Relaxed structures: TaAt4

In TaAt4, one At atom in 24 (site 3 of 3) was replaced by S, Te or I. All runs used one cell of 30 atoms, in which the atoms and the lattice relaxed.

TaAt4 (C2/m), relaxed in r2SCAN+D3(BJ):
{"group": "C2/m", "cell": {"a": 13.721, "b": 7.897, "c": 9.655, "beta": 131.26}, "sites": [["At", "4i", 0.1889, 0.5, 0.1529], ["At", "4i", 0.2222, 0, 0.1772], ["At", "8j", 0.0358, 0.2433, 0.3201], ["Ta", "4g", 0, 0.2076, 0]]}

TaAt4 (C2/m), relaxed in rVV10:
{"group": "C2/m", "cell": {"a": 13.648, "b": 7.978, "c": 9.691, "beta": 131.66}, "sites": [["At", "4i", 0.1942, 0.5, 0.1561], ["At", "4i", 0.229, 0, 0.1803], ["At", "8j", 0.039, 0.2443, 0.3258], ["Ta", "4g", 0, 0.2067, 0]]}

TaAt4 (C2/m), relaxed in r2SCAN+D3(BJ)-ATM:
{"group": "C2/m", "cell": {"a": 13.802, "b": 7.911, "c": 9.696, "beta": 131.19}, "sites": [["At", "4i", 0.187, 0.5, 0.1513], ["At", "4i", 0.2212, 0, 0.1767], ["At", "8j", 0.0348, 0.2435, 0.3182], ["Ta", "4g", 0, 0.2074, 0]]}

S substituting for At (site 3 of 3) in TaAt4 (C2/m), 1 in 24, relaxed in r2SCAN+D3(BJ):
30
Lattice="-6.4255 -0.0388 7.2271 7.3583 0.0087 7.3461 -6.8496 11.612 -0.0867" pbc="T T T"
At -5.229 7.721 1.021
At -1.532 1.903 2.309
At -1.618 5.934 2.373
At -4.84 1.932 4.898
At -4.866 5.972 4.941
At -4.779 9.615 4.856
At 2.028 1.881 4.971
At -8.354 7.722 5.896
At 5.463 0.011 6.007
At -1.455 3.856 5.986
At -1.153 -0.014 6.141
At -1.097 7.734 6.122
Ta -6.398 1.563 7.219
Ta 0.528 10.007 7.243
Ta 0.454 2.234 7.31
Ta 0.485 5.469 7.282
Ta -6.476 6.155 7.31
Ta -6.567 9.331 7.44
At -4.806 3.867 8.346
At -4.764 11.588 8.323
At -11.308 11.554 8.416
At 2.405 3.841 8.59
At -4.484 7.723 8.556
S -7.798 9.571 9.204
At -1.106 1.902 9.614
At -1.067 5.743 9.598
At -1.045 9.729 9.55
At -4.347 9.689 12.134
At -4.366 5.626 12.176
At -0.665 3.87 13.463

S substituting for At (site 3 of 3) in TaAt4 (C2/m), 1 in 24, relaxed in rVV10:
30
Lattice="-6.4437 -0.0416 7.2538 7.2576 0.0105 7.2652 -6.805 11.7322 -0.0339" pbc="T T T"
At -5.146 7.801 1.082
At -1.529 1.919 2.363
At -1.611 6.005 2.415
At -4.803 9.725 4.842
At -4.86 1.929 4.875
At 1.97 1.923 4.895
At -4.886 6.013 4.916
At 5.314 0.007 5.915
At -8.411 7.803 5.913
At -1.564 3.901 5.957
At -1.25 -0.015 6.101
At -1.194 7.814 6.082
Ta -6.413 1.558 7.249
Ta 0.47 10.113 7.214
Ta 0.399 2.267 7.28
Ta 0.426 5.526 7.257
Ta -6.486 6.215 7.33
Ta -6.588 9.433 7.476
At -4.787 3.897 8.393
At -4.734 11.711 8.361
At -11.225 11.657 8.502
At 2.395 3.887 8.573
At -4.448 7.803 8.575
S -7.819 9.683 9.276
At -1.161 1.924 9.636
At -1.13 5.811 9.621
At -1.104 9.826 9.564
At -4.438 5.699 12.132
At -4.432 9.781 12.077
At -0.822 3.9 13.404

S substituting for At (site 3 of 3) in TaAt4 (C2/m), 1 in 24, relaxed in r2SCAN+D3(BJ)-ATM:
30
Lattice="-6.4494 -0.0424 7.2526 7.4154 0.0081 7.3986 -6.8874 11.6107 -0.1038" pbc="T T T"
At -5.268 7.717 1.007
At -1.537 1.905 2.305
At -1.624 5.933 2.369
At -4.856 1.929 4.923
At -4.796 9.612 4.88
At 2.052 1.878 5.011
At -4.883 5.978 4.97
At -8.378 7.721 5.908
At -1.437 3.852 6.016
At 5.52 0.012 6.053
At -1.138 -0.019 6.179
At -1.078 7.732 6.162
Ta -6.42 1.562 7.243
Ta 0.47 2.228 7.348
Ta 0.504 5.465 7.318
Ta -6.501 6.154 7.336
Ta 0.549 10.005 7.277
Ta -6.591 9.326 7.461
At -4.832 3.867 8.377
At -11.37 11.553 8.433
At -4.785 11.582 8.35
At 2.423 3.836 8.634
At -4.505 7.723 8.589
S -7.823 9.563 9.224
At -1.096 1.894 9.649
At -1.055 5.743 9.63
At -1.03 9.722 9.579
At -4.362 5.619 12.24
At -4.341 9.685 12.198
At -0.633 3.868 13.541

Te substituting for At (site 3 of 3) in TaAt4 (C2/m), 1 in 24, relaxed in r2SCAN+D3(BJ):
30
Lattice="-6.432 -0.0189 7.2382 7.3636 0.0049 7.3553 -6.8766 11.64 -0.0711" pbc="T T T"
At -5.271 7.745 1.041
At -1.558 1.932 2.334
At -1.59 5.996 2.344
At -4.877 1.923 4.927
At -4.857 5.91 4.913
At -4.82 9.674 4.902
At 2.044 1.97 4.963
At -8.347 7.749 5.882
At -1.467 3.858 6.003
At -1.14 0.001 6.138
At 5.432 0.009 6.053
At -1.133 7.747 6.182
Ta -6.432 1.588 7.244
Ta -6.424 6.17 7.233
Ta 0.481 2.236 7.283
Ta 0.474 5.474 7.296
Ta -6.485 9.345 7.326
Ta 0.484 10.034 7.284
At 2.114 -0.002 8.399
At -4.83 3.887 8.373
At -4.462 7.744 8.529
At -11.37 11.612 8.464
At 2.401 3.856 8.607
Te -7.919 9.665 9.452
At -1.087 1.849 9.616
At -1.087 5.699 9.624
At -1.078 9.745 9.598
At -4.398 5.717 12.208
At -4.402 9.728 12.189
At -0.692 3.891 13.501

Te substituting for At (site 3 of 3) in TaAt4 (C2/m), 1 in 24, relaxed in rVV10:
30
Lattice="-6.4392 -0.0164 7.2641 7.2629 0.0076 7.2848 -6.83 11.774 -0.0188" pbc="T T T"
At -5.181 7.836 1.106
At -1.547 1.949 2.381
At -1.591 6.038 2.398
At -4.883 1.942 4.895
At 1.987 1.994 4.89
At -4.874 5.981 4.897
At -4.836 9.79 4.885
At -8.409 7.838 5.918
At 5.288 0.008 5.973
At -1.567 3.912 5.978
At -1.233 0.005 6.104
At -1.225 7.841 6.141
Ta -6.435 1.597 7.266
Ta 0.428 2.275 7.26
Ta 0.42 5.541 7.275
Ta -6.437 6.245 7.269
Ta 0.432 10.154 7.262
Ta -6.504 9.452 7.371
At 2.097 0.002 8.388
At -4.794 3.93 8.407
At -11.276 11.742 8.54
At 2.394 3.908 8.589
At -4.43 7.833 8.567
Te -7.924 9.788 9.547
At -1.136 1.897 9.642
At -1.126 9.855 9.628
At -1.138 5.781 9.654
At -4.471 9.841 12.136
At -4.46 5.793 12.163
At -0.834 3.936 13.439

Te substituting for At (site 3 of 3) in TaAt4 (C2/m), 1 in 24, relaxed in r2SCAN+D3(BJ)-ATM:
30
Lattice="-6.4514 -0.0112 7.2608 7.4082 0.0063 7.3981 -6.914 11.6637 -0.0737" pbc="T T T"
At -5.306 7.761 1.04
At -1.563 1.942 2.332
At -1.597 6.012 2.347
At -4.874 5.926 4.942
At -4.835 9.695 4.927
At -4.894 1.934 4.953
At 2.061 1.974 5
At -8.366 7.769 5.907
At -1.453 3.868 6.035
At 5.479 0.011 6.093
At -1.127 0.006 6.168
At -1.125 7.765 6.216
Ta -6.453 1.601 7.268
Ta 0.493 2.243 7.317
Ta 0.484 5.489 7.332
Ta -6.446 6.188 7.259
Ta 0.491 10.054 7.325
Ta -6.506 9.371 7.35
At 2.127 0.003 8.433
At -4.853 3.903 8.403
At -11.431 11.645 8.488
At 2.409 3.866 8.644
At -4.489 7.764 8.56
Te -7.944 9.691 9.474
At -1.081 1.855 9.648
At -1.076 9.767 9.638
At -1.081 5.718 9.658
At -4.403 5.738 12.269
At -4.411 9.75 12.254
At -0.671 3.908 13.57

I substituting for At (site 3 of 3) in TaAt4 (C2/m), 1 in 24, relaxed in r2SCAN+D3(BJ):
30
Lattice="-6.4121 -0.0098 7.2095 7.3086 0.0005 7.2979 -6.8512 11.8342 -0.0524" pbc="T T T"
At -5.241 7.888 1.067
At -1.566 1.925 2.315
At -1.571 5.986 2.313
At -4.844 1.921 4.901
At 2.01 2.004 4.95
At -4.846 5.957 4.899
At -4.836 9.808 4.899
At -8.32 7.886 5.906
At 5.402 0 5.991
At -1.464 3.943 5.957
At -1.164 -0.006 6.139
At -1.153 7.889 6.124
Ta -6.41 1.627 7.211
Ta -6.412 6.247 7.213
Ta -6.407 9.524 7.206
Ta 0.458 10.195 7.244
Ta 0.447 2.305 7.257
Ta 0.452 5.582 7.251
At -4.803 3.938 8.334
At -4.798 11.828 8.326
At -4.497 7.885 8.509
At -11.348 11.82 8.457
At 2.36 3.941 8.554
I -7.932 9.808 9.438
At -1.122 2.008 9.569
At -1.114 5.867 9.561
At -1.112 9.91 9.554
At -4.389 5.853 12.149
At -4.386 9.897 12.142
At -0.713 3.937 13.391

I substituting for At (site 3 of 3) in TaAt4 (C2/m), 1 in 24, relaxed in rVV10:
30
Lattice="-6.4275 -0.0074 7.2362 7.2138 0.0014 7.2251 -6.8129 11.9637 0.0002" pbc="T T T"
At -5.171 7.975 1.13
At -1.562 1.948 2.362
At -1.569 6.054 2.364
At -4.86 1.943 4.88
At 1.951 2.028 4.878
At -4.867 6.027 4.879
At -4.853 9.914 4.878
At -1.571 3.988 5.93
At -8.391 7.974 5.931
At -1.559 11.962 5.91
At -1.255 -0.001 6.104
At -1.244 7.977 6.093
Ta -6.425 1.636 7.238
Ta 0.391 2.34 7.236
Ta 0.397 5.636 7.228
Ta -6.43 6.328 7.243
Ta -6.425 9.626 7.239
Ta 0.402 10.316 7.221
At 2.034 -0.002 8.37
At -4.788 3.983 8.37
At 2.359 3.987 8.535
At -4.461 7.973 8.544
At -11.271 11.949 8.541
I -7.945 9.916 9.511
At -1.175 2.027 9.599
At -1.166 5.935 9.587
At -1.163 10.016 9.581
At -4.462 5.918 12.104
At -4.462 10.01 12.097
At -0.857 3.982 13.34

I substituting for At (site 3 of 3) in TaAt4 (C2/m), 1 in 24, relaxed in r2SCAN+D3(BJ)-ATM:
30
Lattice="-6.4353 -0.0056 7.2379 7.3628 0.0012 7.3513 -6.893 11.8575 -0.0607" pbc="T T T"
At -5.283 7.904 1.058
At -1.57 1.93 2.312
At -1.576 6 2.313
At -4.863 1.926 4.932
At -4.869 5.971 4.933
At -4.859 9.827 4.934
At 2.028 2.01 4.995
At -8.345 7.903 5.932
At -1.449 3.953 5.994
At -1.438 11.857 5.98
At -1.147 -0.002 6.178
At -1.138 7.906 6.167
Ta -6.434 1.634 7.24
Ta -6.438 6.264 7.244
Ta -6.433 9.546 7.238
Ta 0.461 2.312 7.3
Ta 0.466 5.595 7.293
Ta 0.471 10.216 7.289
At -4.83 3.95 8.363
At -4.825 11.854 8.358
At -4.523 7.903 8.545
At -11.414 11.848 8.483
At 2.376 3.951 8.601
I -7.959 9.83 9.465
At -1.112 2.014 9.608
At -1.103 5.882 9.6
At -1.102 9.933 9.596
At -4.395 5.869 12.223
At -4.393 9.919 12.217
At -0.681 3.95 13.475
